Relaxed structures from a DFT study of one H2 molecule in fluorosilicate glass (SiOF) with 7% F (modelled as Si36F8O68)

They can include metastable forms, forms that only their symmetry keeps from distorting, and reference structures, such as a clean host or a free molecule. Many lattices were held, and may come from another functional. Learned potentials proposed many of the starting structures, and made any amorphous part.

A cell of the film with one added H2 (8 F, 2 H, 68 O and 36 Si atoms), relaxed in r2SCAN+rVV10:
114
Lattice="11.8931 -0.1358 -0.2051 -0.1372 11.8298 0.1637 -0.206 0.1629 12.0272" pbc="T T T"
F 10.082 0.408 0.016
O 5.886 3.295 0.052
O 11.1 3.771 0.191
Si 0.647 3.225 0.661
O 0.474 1.627 0.813
F 3.16 11.782 0.786
O 7.144 8.018 0.864
O 6.108 5.609 1.282
O 2.331 7.024 1.328
Si 5.579 4.084 1.426
O 3.99 4.046 1.767
O 1.304 3.887 1.962
Si 6.571 6.995 1.967
Si 3.341 11.432 2.311
O 4.248 10.101 2.423
O 6.402 3.361 2.613
O 5.27 7.664 2.641
F 9.881 2.131 2.801
Si 2.693 4.091 2.752
O 4.183 0.869 2.865
Si 2.07 6.967 2.918
O 1.902 11.146 2.955
O 11.64 0.32 3.086
O 7.712 6.726 3.087
O 0.493 7.162 3.211
Si 4.372 8.783 3.359
O 11.687 9.554 3.358
O 2.609 5.54 3.468
O 2.908 8.157 3.642
O 2.761 2.895 3.839
Si 10.557 1.197 3.88
Si 11.562 8.056 3.943
Si 0.576 11.063 3.856
O 10.012 7.633 4.009
Si 3.839 1.742 4.197
Si 6.536 3.021 4.173
O 7.625 1.875 4.415
Si 8.469 7.367 4.37
O 9.495 0.185 4.584
O 5.141 2.485 4.762
O 7.721 8.74 4.765
O 5.07 9.191 4.76
O 6.817 11.162 4.859
O 11.239 2.125 4.989
O 6.967 4.337 4.987
Si 7.997 0.49 5.121
O 3.306 0.741 5.321
Si 6.512 9.646 5.306
O 0.942 11.205 5.435
O 0.393 8.183 5.585
F 9.468 4.051 5.695
O 8.383 6.388 5.661
Si 8.123 4.836 5.984
Si 2.043 0.287 6.212
O 0.604 4.136 6.513
Si 0.069 2.609 6.584
O 7.938 0.623 6.726
O 1.318 1.606 6.772
F 6.451 9.552 6.885
Si 0.251 8.107 7.177
O 10.755 8.716 7.375
O 7.734 4.498 7.502
O 2.703 5.466 7.491
O 10.979 2.3 7.641
Si 1.099 5.182 7.628
O 0.25 6.548 7.572
O 2.467 11.263 7.602
F 11.298 11.199 7.793
O 1.481 8.828 7.936
Si 8.229 0.03 8.192
O 5.204 4.743 8.152
O 8.885 10.439 8.222
Si 10.414 9.967 8.323
Si 3.876 5.529 8.616
Si 2.299 10.053 8.628
Si 6.701 4.583 8.738
F 9.368 6.814 8.705
O 4.298 7.048 8.902
O 9.116 1.091 9.013
Si 10.407 2.05 9.111
O 0.856 4.521 9.093
O 3.766 9.557 9.055
O 6.735 11.653 9.201
H 3.158 1.694 9.345
O 7.131 5.872 9.636
O 6.771 3.262 9.665
O 9.967 3.457 9.781
O 10.86 9.679 9.845
Si 4.238 8.288 9.925
O 3.294 4.875 9.992
Si 8.518 6.619 10.025
O 1.501 10.511 9.958
O 11.448 1.295 10.111
H 3.171 1.553 10.078
Si 1.732 4.795 10.426
O 8.237 8.074 10.643
O 5.673 8.533 10.576
Si 6.423 11.638 10.79
Si 0.312 10.036 10.937
O 9.37 5.699 11.038
F 4.876 11.37 10.969
O 1.261 6.204 11.072
O 3.188 8.001 11.12
Si 6.91 2.829 11.229
Si 9.639 4.113 11.229
O 6.891 1.219 11.322
Si 7.014 8.809 11.411
O 1.47 3.611 11.461
O 7.231 10.414 11.489
Si 11.4 0.673 11.611
O 0.696 8.678 11.71
O 8.306 3.408 11.823
Si 1.818 7.523 11.815
O 0.022 11.175 12.04

A cell of the film with one added H2 (8 F, 2 H, 68 O and 36 Si atoms), relaxed in r2SCAN+rVV10:
114
Lattice="11.8931 -0.1358 -0.2051 -0.1372 11.8298 0.1637 -0.206 0.1629 12.0272" pbc="T T T"
F 10.081 0.393 0.013
O 5.893 3.295 0.049
O 11.105 3.778 0.197
F 3.29 -0.015 0.623
Si 0.647 3.221 0.667
O 0.463 1.624 0.821
O 7.156 8.013 0.862
O 6.108 5.609 1.279
O 2.331 7.017 1.328
Si 5.584 4.082 1.423
O 3.996 4.043 1.767
O 1.311 3.88 1.965
Si 6.576 6.993 1.964
Si 3.344 11.438 2.303
O 4.241 10.096 2.382
O 6.411 3.361 2.608
O 5.279 7.671 2.637
F 9.892 2.126 2.798
Si 2.7 4.087 2.753
O 4.199 0.858 2.876
Si 2.073 6.964 2.919
O 1.912 11.147 2.96
O 11.655 0.32 3.096
O 7.715 6.716 3.084
O 0.496 7.16 3.214
Si 4.372 8.792 3.337
O 11.7 9.554 3.365
O 2.613 5.537 3.469
O 2.914 8.158 3.634
O 2.774 2.89 3.839
Si 10.568 1.197 3.882
Si 11.563 8.055 3.944
Si 0.59 11.062 3.865
O 10.01 7.642 4.001
Si 3.853 1.739 4.202
Si 6.55 3.02 4.168
O 7.641 1.878 4.412
Si 8.468 7.367 4.365
O 9.509 0.186 4.591
O 5.062 9.235 4.732
O 5.156 2.486 4.761
O 7.708 8.736 4.751
O 6.832 11.17 4.859
O 11.243 2.132 4.991
O 6.982 4.338 4.979
Si 8.011 0.495 5.124
O 3.319 0.747 5.334
Si 6.509 9.654 5.291
O 0.96 11.203 5.442
H 5.112 6.173 5.586
O 0.387 8.172 5.589
F 9.477 4.056 5.707
O 8.391 6.392 5.659
H 4.906 6.831 5.871
Si 8.131 4.841 5.985
Si 2.054 0.291 6.221
O 0.602 4.139 6.517
Si 0.072 2.611 6.587
O 7.946 0.631 6.728
O 1.321 1.609 6.773
F 6.437 9.543 6.869
Si 0.249 8.106 7.181
O 10.754 8.714 7.38
O 7.73 4.501 7.5
O 2.702 5.458 7.5
O 10.981 2.297 7.644
Si 1.097 5.18 7.636
O 0.253 6.549 7.585
O 2.474 11.271 7.617
F 11.301 11.197 7.794
O 1.482 8.834 7.929
Si 8.233 0.034 8.194
O 5.201 4.72 8.168
O 8.887 10.442 8.222
Si 10.415 9.968 8.326
Si 3.876 5.515 8.624
Si 2.302 10.051 8.63
Si 6.704 4.577 8.742
F 9.367 6.804 8.703
O 4.303 7.035 8.908
O 9.119 1.091 9.019
Si 10.412 2.05 9.116
O 0.852 4.514 9.098
O 3.767 9.546 9.053
O 6.738 11.656 9.201
O 7.129 5.868 9.637
O 6.789 3.255 9.667
O 9.974 3.457 9.787
O 10.86 9.681 9.848
Si 4.236 8.278 9.927
O 3.289 4.863 10
Si 8.517 6.616 10.023
O 1.504 10.503 9.962
O 11.451 1.291 10.115
Si 1.727 4.787 10.431
O 8.234 8.074 10.633
O 5.668 8.526 10.584
Si 6.422 11.639 10.789
Si 0.313 10.032 10.941
O 9.368 5.699 11.04
F 4.872 11.382 10.959
O 1.257 6.195 11.078
O 3.182 7.993 11.118
Si 6.92 2.826 11.232
Si 9.643 4.115 11.234
O 6.897 1.216 11.327
Si 7.014 8.805 11.409
O 1.468 3.598 11.463
O 7.224 10.411 11.487
Si 11.4 0.667 11.614
O 0.692 8.671 11.711
O 8.314 3.404 11.83
Si 1.814 7.517 11.817
O 0.028 11.173 12.044

A cell of the film with one added H2 (8 F, 2 H, 68 O and 36 Si atoms), relaxed in r2SCAN+rVV10:
114
Lattice="11.8931 -0.1358 -0.2051 -0.1372 11.8298 0.1637 -0.206 0.1629 12.0272" pbc="T T T"
F 10.094 0.352 -0.036
O 5.897 3.232 -0.001
O 11.116 3.704 0.134
Si 0.664 3.159 0.605
F 3.162 11.711 0.735
O 0.491 1.56 0.758
O 7.149 7.96 0.814
O 6.12 5.547 1.225
O 2.344 6.96 1.276
Si 5.592 4.022 1.373
O 4.004 3.985 1.718
O 1.319 3.82 1.906
Si 6.579 6.932 1.914
Si 3.35 11.364 2.259
O 4.259 10.034 2.368
O 6.417 3.302 2.561
O 5.276 7.596 2.59
F 9.896 2.065 2.743
Si 2.706 4.027 2.7
O 4.192 0.802 2.813
Si 2.079 6.903 2.866
O 1.915 11.074 2.91
O 11.659 0.259 3.041
O 7.72 6.664 3.034
O 0.502 7.101 3.154
Si 4.381 8.717 3.306
O 11.695 9.492 3.314
O 2.615 5.475 3.416
O 2.918 8.091 3.592
Si 10.57 1.134 3.827
O 2.775 2.831 3.787
Si 0.589 10.997 3.812
Si 11.57 7.991 3.89
O 10.021 7.567 3.954
Si 3.852 1.676 4.144
Si 6.549 2.959 4.121
Si 8.476 7.307 4.316
O 7.642 1.817 4.363
O 9.507 0.121 4.528
O 5.156 2.418 4.707
O 7.732 8.683 4.707
O 5.081 9.129 4.706
O 6.826 11.105 4.801
O 11.244 2.068 4.937
O 6.976 4.276 4.937
Si 8.009 0.428 5.066
Si 6.522 9.588 5.249
O 3.319 0.679 5.272
O 0.958 11.139 5.39
O 0.402 8.109 5.532
F 9.48 4 5.64
O 8.386 6.332 5.609
Si 8.133 4.779 5.932
Si 2.056 0.229 6.164
Si 0.078 2.55 6.53
O 0.611 4.078 6.46
O 7.95 0.557 6.671
O 1.326 1.548 6.715
F 6.462 9.495 6.828
Si 0.261 8.044 7.124
O 10.766 8.654 7.318
O 2.715 5.407 7.436
O 7.749 4.438 7.451
O 0.262 6.487 7.529
O 10.989 2.238 7.587
Si 1.111 5.12 7.577
O 2.477 11.211 7.561
F 11.307 11.137 7.745
O 1.492 8.771 7.878
O 5.219 4.687 8.096
O 8.895 10.374 8.171
Si 10.424 9.903 8.271
Si 8.102 11.795 8.302
Si 3.889 5.47 8.559
Si 2.308 9.991 8.576
Si 6.715 4.525 8.686
F 9.382 6.758 8.657
O 4.307 6.99 8.848
O 9.127 1.026 8.959
O 0.872 4.456 9.04
O 3.775 9.497 9.004
Si 10.418 1.986 9.058
O 6.745 11.589 9.148
H 3.628 1.465 9.392
H 3.886 2.164 9.421
O 6.782 3.204 9.613
O 7.145 5.814 9.584
O 9.977 3.392 9.727
O 10.871 9.608 9.79
O 3.31 4.812 9.937
Si 4.25 8.229 9.873
O 1.509 10.448 9.906
Si 8.533 6.558 9.976
O 11.46 1.23 10.056
Si 1.748 4.731 10.372
O 5.687 8.472 10.52
O 8.25 8.011 10.598
Si 6.434 11.577 10.736
Si 0.321 9.969 10.885
F 4.887 11.305 10.917
O 9.384 5.635 10.986
O 1.279 6.14 11.019
O 3.203 7.94 11.07
Si 6.921 2.768 11.176
Si 9.652 4.048 11.176
O 6.903 1.158 11.267
O 1.488 3.545 11.405
Si 7.025 8.748 11.36
O 7.242 10.353 11.437
Si 11.412 0.609 11.557
O 0.709 8.612 11.657
O 8.318 3.346 11.77
Si 1.833 7.46 11.764
O 0.026 11.108 11.986

A cell of the film with one added H2 (8 F, 2 H, 68 O and 36 Si atoms), relaxed in r2SCAN+rVV10:
114
Lattice="11.8931 -0.1358 -0.2051 -0.1372 11.8298 0.1637 -0.206 0.1629 12.0272" pbc="T T T"
F 10.06 0.466 0.025
O 5.874 3.36 0.059
O 11.087 3.84 0.213
F 3.266 0.043 0.637
Si 0.63 3.283 0.683
O 0.447 1.685 0.834
O 7.122 8.085 0.88
O 6.09 5.673 1.293
O 2.314 7.079 1.343
Si 5.566 4.146 1.435
O 3.978 4.108 1.778
O 1.293 3.937 1.983
Si 6.556 7.056 1.981
Si 3.325 11.493 2.316
O 4.22 10.15 2.388
O 6.392 3.421 2.619
O 5.261 7.724 2.668
F 9.88 2.186 2.807
Si 2.685 4.148 2.768
O 4.181 0.914 2.888
Si 2.055 7.025 2.934
O 1.896 11.202 2.977
O 11.645 0.385 3.114
O 7.705 6.779 3.09
O 0.477 7.223 3.226
Si 4.352 8.853 3.354
O 11.679 9.617 3.384
O 2.595 5.598 3.483
O 2.894 8.219 3.651
Si 10.554 1.262 3.896
O 2.767 2.953 3.854
Si 0.573 11.123 3.883
O 9.993 7.703 4.021
Si 11.545 8.116 3.96
Si 3.84 1.796 4.214
Si 6.536 3.082 4.179
O 7.636 1.948 4.424
Si 8.448 7.435 4.374
O 9.496 0.248 4.603
O 7.686 8.807 4.747
O 5.041 9.312 4.744
O 5.148 2.536 4.773
O 6.816 11.243 4.867
O 11.221 2.202 5.005
O 6.963 4.403 4.988
Si 7.999 0.562 5.136
O 3.301 0.808 5.348
Si 6.492 9.726 5.296
O 0.944 11.263 5.461
H 5.046 6.271 5.603
O 0.374 8.23 5.602
F 9.458 4.139 5.718
O 8.358 6.468 5.673
Si 8.105 4.914 5.996
H 5.136 6.907 5.982
Si 2.036 0.357 6.236
O 0.582 4.207 6.532
Si 0.052 2.679 6.6
O 7.932 0.695 6.74
O 1.302 1.676 6.782
F 6.428 9.609 6.873
Si 0.232 8.171 7.195
O 10.734 8.779 7.386
O 7.707 4.573 7.511
O 2.684 5.521 7.516
O 0.237 6.616 7.606
O 2.455 11.343 7.637
O 10.964 2.364 7.658
Si 1.079 5.245 7.653
F 11.284 11.261 7.81
O 1.458 8.905 7.945
Si 8.217 0.099 8.206
O 5.181 4.785 8.188
O 8.869 10.506 8.237
Si 10.398 10.03 8.337
Si 3.857 5.581 8.64
Si 2.281 10.12 8.647
F 9.35 6.876 8.725
Si 6.686 4.644 8.756
O 4.283 7.101 8.922
O 9.102 1.157 9.032
Si 10.394 2.116 9.13
O 0.834 4.578 9.114
O 3.746 9.611 9.067
O 6.721 11.72 9.213
O 6.776 3.321 9.679
O 7.112 5.936 9.652
O 9.956 3.523 9.803
Si 4.217 8.344 9.941
O 10.844 9.736 9.857
O 3.27 4.93 10.017
Si 8.498 6.682 10.044
O 1.485 10.571 9.98
O 11.434 1.357 10.128
Si 1.708 4.852 10.448
O 5.649 8.595 10.593
O 8.215 8.138 10.659
Si 6.404 11.705 10.8
Si 0.293 10.094 10.955
F 4.854 11.45 10.969
O 9.348 5.763 11.06
O 1.236 6.261 11.093
O 3.164 8.057 11.133
Si 6.902 2.891 11.245
O 6.879 1.282 11.338
Si 9.625 4.178 11.251
Si 6.991 8.873 11.426
O 1.45 3.664 11.48
O 7.205 10.478 11.501
Si 11.379 0.732 11.627
O 0.675 8.736 11.728
O 8.296 3.468 11.846
Si 1.796 7.58 11.832
O -0.001 11.234 12.056

A cell of the film with one added H2 (8 F, 2 H, 68 O and 36 Si atoms), relaxed in r2SCAN+rVV10:
114
Lattice="12.0532 0.0236 -0.2607 0.0233 12.0602 -0.1696 -0.2632 -0.1715 11.6149" pbc="T T T"
O 5.681 3.711 -0.161
Si 4.083 11.296 -0.062
O 10.869 2.602 0.102
O 3.204 7.328 0.066
H 11.811 11.379 0.087
H 0.408 11.628 0.101
O 8.942 0.845 0.448
O 11.079 8.493 0.455
O 5.583 11.079 0.529
O 7.078 7.18 0.658
O 3.518 2.577 0.92
Si 4.679 3.705 1.094
O 3.131 0.025 1.168
Si 9.867 1.938 1.2
O 3.996 5.133 1.261
Si 3.351 6.583 1.483
Si 2.937 1.435 1.918
O 8.849 3.008 1.852
Si 10.672 8.417 2.012
Si 6.075 11.253 2.049
O 1.862 6.509 2.081
Si 7.852 7.047 2.071
O 8.377 5.532 2.22
O 9.11 8.05 2.158
F 7.442 10.49 2.232
O 10.799 1.288 2.33
O 1.385 1.651 2.25
O 5.529 3.299 2.427
O 4.304 7.349 2.548
O 6.27 0.747 2.591
O 10.983 9.873 2.646
O 11.554 7.265 2.731
Si 8.884 4.201 2.938
O 4.918 10.606 2.954
Si 0.198 1.337 3.296
O 3.834 1.492 3.291
Si 5.403 1.931 3.296
O 6.823 7.343 3.279
O 10.4 4.356 3.448
Si 0.93 6.598 3.384
Si 5.308 7.332 3.82
O 0.435 11.935 3.774
O 0.797 5.092 3.948
Si 11.497 10.734 3.912
O 7.965 3.847 4.224
O 2.708 9.828 4.241
Si 11.749 4.095 4.274
Si 4.303 10.069 4.33
O 0.174 2.536 4.389
O 1.614 7.49 4.545
O 5.023 8.666 4.691
O 10.219 11.369 4.661
O 6.022 2.167 4.77
O 5.055 6.083 4.832
O 8.58 1.39 4.981
Si 7.532 2.609 5.149
Si 1.681 8.976 5.175
O 0.253 9.721 5.157
F 7.431 10.035 5.531
O 4.577 11.154 5.483
Si 9.588 0.427 5.8
O 11.53 4.451 5.839
F 11.339 7.041 6.049
F 10.744 1.315 6.414
Si 4.776 5.891 6.417
O 3.671 4.705 6.649
F 7.545 3.035 6.669
O 2.172 8.891 6.709
Si 11.864 5.728 6.766
O 8.848 11.769 6.849
Si 7.654 10.695 6.957
O 4.175 7.226 7.08
Si 4.753 11.185 7.081
O 6.136 5.525 7.192
O 1.396 5.893 7.272
O 6.315 11.485 7.392
Si 3.396 8.492 7.686
O 3.784 0.294 7.822
Si 2.508 4.827 7.765
O 4.405 9.758 7.756
O 8.038 9.517 7.987
O 1.722 3.458 8.099
O 8.505 5.541 8.236
O 11.143 5.555 8.177
Si 6.938 5.317 8.572
F 3.212 5.319 9.103
Si 9.848 5.515 9.125
O 11.707 2.433 9.245
O 6.659 3.845 9.172
O 2.898 8.151 9.181
Si 3.597 0.969 9.273
O 4.505 2.305 9.336
Si 1.224 2.715 9.451
O 2.049 1.343 9.556
O 9.262 1.562 9.649
Si 8.424 9.735 9.553
O 6.542 6.393 9.705
O 9.992 9.413 9.796
O 8.066 11.272 9.859
O 9.848 4.157 9.978
Si 10.371 2.644 10.124
Si 5.854 2.802 10.086
O 9.923 6.777 10.132
F 0.127 8.036 10.16
O 4.042 -0.103 10.374
O 6.754 1.498 10.408
Si 8.165 0.729 10.52
Si 10.716 8.142 10.487
O 7.605 8.725 10.485
F 1.542 3.679 10.672
Si 3.471 8.297 10.685
O 5.078 8.26 10.688
Si 6.52 7.577 10.791
O 3.051 9.748 11.261

A cell of the film with one added H2 (8 F, 2 H, 68 O and 36 Si atoms), relaxed in r2SCAN+rVV10:
114
Lattice="12.0532 0.0236 -0.2607 0.0233 12.0602 -0.1696 -0.2632 -0.1715 11.6149" pbc="T T T"
O 5.657 3.725 -0.168
Si 4.084 11.284 -0.073
O 3.203 7.315 0.049
O 10.885 2.602 0.109
O 8.944 0.863 0.448
O 11.085 8.485 0.456
O 5.582 11.06 0.523
O 7.105 7.153 0.629
O 3.508 2.563 0.911
Si 4.659 3.7 1.089
O 3.129 0.009 1.158
Si 9.875 1.946 1.206
O 3.964 5.121 1.27
Si 3.331 6.579 1.472
Si 2.931 1.418 1.908
O 8.866 3.022 1.859
Si 10.668 8.42 2.011
Si 6.075 11.248 2.04
O 1.835 6.525 2.055
Si 7.853 7.049 2.059
O 1.38 1.632 2.245
O 8.383 5.54 2.242
O 9.104 8.061 2.151
F 7.445 10.491 2.227
O 10.802 1.284 2.334
O 5.515 3.293 2.419
O 4.28 7.345 2.541
O 6.266 0.745 2.572
O 10.988 9.874 2.645
O 11.537 7.263 2.739
Si 8.886 4.205 2.957
O 4.92 10.605 2.952
O 6.801 7.364 3.238
Si 0.199 1.336 3.303
O 3.827 1.478 3.28
Si 5.395 1.922 3.283
Si 0.92 6.6 3.371
O 10.393 4.357 3.489
Si 5.297 7.333 3.802
O 0.433 11.937 3.789
O 0.799 5.089 3.925
Si 11.498 10.729 3.916
O 7.949 3.835 4.225
O 2.704 9.831 4.232
Si 11.762 4.1 4.283
Si 4.299 10.068 4.324
O 0.183 2.54 4.39
O 1.617 7.487 4.529
O 5.012 8.661 4.682
O 10.215 11.358 4.665
O 6.011 2.15 4.76
O 5.066 6.079 4.814
O 8.571 1.376 4.971
Si 7.519 2.592 5.144
Si 1.683 8.97 5.166
O 0.255 9.714 5.158
H 8.842 6.862 5.305
F 7.438 10.02 5.541
O 4.574 11.149 5.48
H 8.498 6.256 5.571
Si 9.583 0.422 5.795
O 11.579 4.468 5.849
F 11.419 7.068 6.065
F 10.735 1.318 6.401
Si 4.799 5.885 6.4
O 3.699 4.695 6.644
F 7.528 3.011 6.667
O 2.184 8.874 6.696
O 8.845 11.771 6.85
Si -0.143 5.718 7.041
Si 7.655 10.693 6.963
O 4.198 7.218 7.069
Si 4.752 11.179 7.078
O 6.168 5.525 7.164
O 1.442 5.894 7.305
O 6.313 11.482 7.388
Si 3.408 8.478 7.673
O 3.78 0.286 7.82
Si 2.55 4.814 7.774
O 4.408 9.751 7.751
O 8.044 9.524 8.002
O 1.75 3.451 8.103
O 8.529 5.51 8.227
O 11.166 5.572 8.179
Si 6.955 5.323 8.555
F 3.274 5.289 9.109
Si 9.867 5.526 9.122
O 11.719 2.443 9.247
O 6.647 3.866 9.173
O 2.911 8.129 9.167
Si 3.602 0.965 9.271
O 4.509 2.302 9.324
Si 1.239 2.715 9.454
O 2.056 1.338 9.565
Si 8.426 9.76 9.566
O 9.265 1.594 9.654
O 6.575 6.429 9.662
O 9.995 9.446 9.819
O 8.067 11.3 9.853
O 9.886 4.183 10
Si 10.387 2.661 10.133
Si 5.846 2.817 10.083
O 9.915 6.806 10.108
F 0.126 8.058 10.155
O 4.054 -0.105 10.371
O 6.757 1.524 10.414
Si 8.168 0.756 10.521
Si 10.716 8.16 10.486
O 7.603 8.757 10.503
F 1.558 3.685 10.671
O 5.084 8.245 10.69
Si 3.477 8.284 10.672
Si 6.536 7.583 10.778
O 3.053 9.738 11.238

A cell of the film with one added H2 (8 F, 2 H, 68 O and 36 Si atoms), relaxed in r2SCAN+rVV10:
114
Lattice="12.0532 0.0236 -0.2607 0.0233 12.0602 -0.1696 -0.2632 -0.1715 11.6149" pbc="T T T"
Si 4.083 11.285 -0.076
O 10.871 2.597 0.107
O 3.202 7.317 0.057
O 8.936 0.849 0.448
O 11.077 8.488 0.46
O 5.58 11.058 0.519
O 7.089 7.164 0.642
O 3.506 2.566 0.907
Si 4.662 3.698 1.083
O 3.13 0.011 1.155
Si 9.868 1.931 1.205
O 3.973 5.121 1.27
Si 3.339 6.578 1.477
Si 2.932 1.42 1.904
O 8.857 3 1.869
Si 10.664 8.417 2.017
Si 6.072 11.24 2.038
O 1.846 6.519 2.068
Si 7.851 7.037 2.063
O 1.38 1.63 2.242
O 8.381 5.524 2.22
O 9.104 8.046 2.156
F 7.439 10.477 2.222
O 10.802 1.266 2.324
O 5.524 3.285 2.406
O 4.294 7.343 2.542
O 6.267 0.735 2.573
O 11.546 7.266 2.74
O 10.969 9.873 2.656
O 4.916 10.598 2.949
Si 8.883 4.197 2.95
Si 0.198 1.325 3.296
O 3.829 1.48 3.276
Si 5.399 1.918 3.276
O 6.815 7.331 3.264
Si 0.923 6.594 3.378
O 10.392 4.356 3.476
Si 5.303 7.322 3.81
O 0.436 11.927 3.783
O 0.795 5.082 3.928
Si 11.495 10.728 3.921
O 7.951 3.846 4.229
O 2.708 9.815 4.234
Si 11.755 4.089 4.276
Si 4.302 10.059 4.324
O 0.173 2.53 4.381
O 1.616 7.474 4.543
O 5.024 8.656 4.683
O 10.227 11.369 4.684
O 6.013 2.153 4.752
O 5.051 6.071 4.821
O 8.573 1.383 4.965
Si 7.52 2.598 5.141
Si 1.682 8.962 5.169
O 0.253 9.704 5.153
F 7.436 10.039 5.536
O 4.574 11.141 5.479
Si 9.582 0.436 5.803
O 11.565 4.447 5.844
F 11.367 7.038 6.058
F 10.719 1.349 6.412
Si 4.786 5.881 6.408
F 7.521 3.009 6.665
O 3.687 4.69 6.652
O 2.173 8.878 6.703
Si 11.89 5.724 6.774
O 8.834 11.788 6.853
Si 7.651 10.702 6.961
O 4.181 7.215 7.07
Si 4.746 11.175 7.077
O 6.154 5.527 7.174
O 1.421 5.89 7.288
O 6.305 11.481 7.393
Si 3.398 8.477 7.678
O 3.769 0.279 7.815
Si 2.529 4.815 7.772
O 4.403 9.746 7.752
H -0.021 10.731 7.839
O 8.043 9.526 7.992
O 1.731 3.451 8.103
H -0.134 11.412 8.123
O 8.523 5.525 8.227
O 11.161 5.55 8.181
Si 6.951 5.319 8.558
F 3.24 5.298 9.111
Si 9.861 5.518 9.123
O 11.709 2.43 9.248
O 6.654 3.854 9.165
O 2.9 8.13 9.171
Si 3.596 0.962 9.265
O 4.508 2.297 9.313
Si 1.228 2.711 9.455
O 2.051 1.339 9.562
Si 8.421 9.749 9.559
O 9.259 1.575 9.652
O 6.565 6.408 9.68
O 9.988 9.433 9.815
O 8.056 11.286 9.855
O 9.866 4.168 9.991
Si 10.375 2.65 10.131
Si 5.845 2.81 10.074
O 9.925 6.792 10.116
F 0.126 8.06 10.163
O 4.051 -0.106 10.367
O 6.751 1.514 10.413
Si 8.159 0.742 10.521
Si 10.714 8.155 10.491
O 7.599 8.74 10.492
F 1.541 3.68 10.674
O 5.078 8.244 10.685
Si 3.471 8.284 10.675
Si 6.527 7.576 10.782
O 3.05 9.738 11.239
O 5.39 3.551 11.434

A cell of the film with one added H2 (8 F, 2 H, 68 O and 36 Si atoms), relaxed in r2SCAN+rVV10:
114
Lattice="12.0532 0.0236 -0.2607 0.0233 12.0602 -0.1696 -0.2632 -0.1715 11.6149" pbc="T T T"
O 5.685 3.699 -0.17
Si 4.115 11.313 -0.082
O 10.858 2.614 0.108
O 3.176 7.366 0.074
O 8.933 0.854 0.439
O 11.038 8.505 0.466
O 5.603 11.063 0.527
O 7.09 7.163 0.644
O 3.505 2.601 0.923
Si 4.682 3.716 1.083
O 3.162 0.036 1.152
Si 9.86 1.936 1.202
O 4.028 5.161 1.224
Si 3.338 6.588 1.473
H 1.447 9.224 1.482
Si 2.941 1.439 1.908
O 8.845 2.992 1.878
Si 10.651 8.417 2.028
H 1.748 9.629 2.032
Si 6.081 11.258 2.05
O 1.852 6.448 2.065
Si 7.84 7.03 2.07
O 1.384 1.629 2.238
O 8.36 5.514 2.226
O 9.096 8.03 2.181
O 10.802 1.268 2.314
F 7.45 10.503 2.252
O 5.524 3.311 2.422
O 6.264 0.757 2.575
O 4.269 7.36 2.555
O 11.557 7.268 2.723
O 10.933 9.872 2.674
Si 8.879 4.193 2.954
O 4.921 10.614 2.956
Si 0.197 1.325 3.287
O 3.83 1.502 3.285
Si 5.399 1.939 3.286
O 6.796 7.332 3.262
Si 0.931 6.594 3.372
O 10.395 4.359 3.459
Si 5.287 7.333 3.815
O 0.43 11.924 3.77
Si 11.487 10.73 3.923
O 0.788 5.101 3.97
O 7.964 3.848 4.245
Si 11.747 4.089 4.279
O 2.719 9.865 4.274
Si 4.318 10.083 4.34
O 0.171 2.531 4.372
O 1.64 7.506 4.503
O 5.022 8.669 4.69
O 10.23 11.379 4.697
O 6.017 2.165 4.762
O 5.04 6.081 4.826
O 8.574 1.385 4.989
Si 7.524 2.603 5.158
Si 1.687 8.977 5.168
O 0.255 9.711 5.151
F 7.427 10.052 5.541
O 4.612 11.167 5.488
Si 9.585 0.437 5.822
O 11.535 4.427 5.85
F 11.363 7.022 6.018
F 10.726 1.34 6.439
Si 4.786 5.888 6.413
F 7.523 3.016 6.681
O 3.692 4.695 6.661
O 2.163 8.862 6.705
Si 11.88 5.717 6.756
O 8.84 11.779 6.869
Si 7.65 10.701 6.972
O 4.188 7.223 7.08
Si 4.753 11.188 7.089
O 6.158 5.53 7.173
O 1.414 5.881 7.258
O 6.312 11.481 7.423
Si 3.393 8.481 7.679
O 4.387 9.759 7.749
O 3.777 0.295 7.822
Si 2.524 4.821 7.769
O 8.039 9.513 7.991
O 1.733 3.456 8.108
O 8.529 5.542 8.216
O 11.165 5.572 8.174
Si 6.96 5.328 8.554
F 3.218 5.321 9.11
Si 9.865 5.523 9.114
O 6.677 3.865 9.171
O 2.897 8.133 9.173
Si 3.617 0.99 9.268
O 4.52 2.33 9.299
O 11.722 2.432 9.261
Si 1.238 2.722 9.466
O 2.072 1.355 9.58
O 9.274 1.568 9.645
Si 8.425 9.741 9.555
O 6.572 6.414 9.678
O 9.994 9.421 9.796
O 8.071 11.28 9.85
O 9.865 4.166 9.968
Si 10.379 2.652 10.127
Si 5.865 2.814 10.068
O 9.928 6.784 10.124
F 0.134 8.055 10.204
O 4.099 -0.059 10.377
O 6.762 1.507 10.381
Si 8.169 0.738 10.508
Si 10.708 8.151 10.498
O 7.604 8.741 10.498
F 1.547 3.699 10.678
O 5.078 8.236 10.689
Si 3.473 8.304 10.673
Si 6.53 7.576 10.785
O 3.078 9.78 11.197
